Relaxed surfaces of K3Si2C12 (P-3m1)

Miller indices refer to the conventional cell with roughly a = 4.3 Å, c = 15.8 Å. A slab's termination, or an adsorbate's site, needn't be the most stable one. Unless it was free, the lattice is the bulk crystal's, which may come from another functional.

A (0001) slab (24 C, 6 K and 4 Si atoms), relaxed in r2SCAN:
34
Lattice="4.2801 0 0 0 7.4134 0 0 0 31.4856" pbc="T T F"
K 0 0.054 7.69
C 1.428 0.046 10.406
C 2.852 0.046 10.406
C 0.713 1.284 10.42
C 3.567 1.284 10.42
C 1.427 2.52 10.423
C 2.854 2.52 10.423
C 0.715 3.753 10.43
C 3.565 3.753 10.43
C 1.427 4.985 10.422
C 2.854 4.985 10.422
C 0.713 6.221 10.417
C 3.567 6.221 10.417
K 0 0.008 13.164
K 2.14 3.713 13.277
Si 2.14 1.243 15.436
Si 2.14 6.172 15.436
Si 0 2.464 16.05
Si 0 4.948 16.05
K 0 7.407 18.209
K 2.14 3.698 18.321
C 0.713 1.187 21.063
C 3.567 1.187 21.063
C 1.427 2.422 21.065
C 2.853 2.422 21.065
C 0.712 3.661 21.079
C 3.568 3.661 21.079
C 1.427 4.899 21.069
C 2.853 4.899 21.069
C 0.713 6.135 21.063
C 3.567 6.135 21.063
C 1.425 7.368 21.055
C 2.855 7.368 21.055
K 2.14 3.653 23.796

A (0001) slab (12 C, 3 K and 2 Si atoms), relaxed in r2SCAN with the first 3 atoms held:
17
Lattice="4.2801 0 0 -2.1401 3.7067 0 0 0 28.828" pbc="T T F"
K 0 0 13.212
Si 2.14 1.236 15.458
Si 0 2.471 16.027
K 0 0 7.651
C 1.426 0 10.441
C 2.854 0 10.441
C -0.713 1.235 10.441
C 0.713 1.235 10.441
C -1.427 2.471 10.441
C 1.427 2.471 10.441
K 0 0 18.26
C 1.427 0 21.057
C 2.854 0 21.057
C -0.713 1.235 21.057
C 0.713 1.235 21.057
C -1.427 2.471 21.057
C 1.427 2.471 21.057
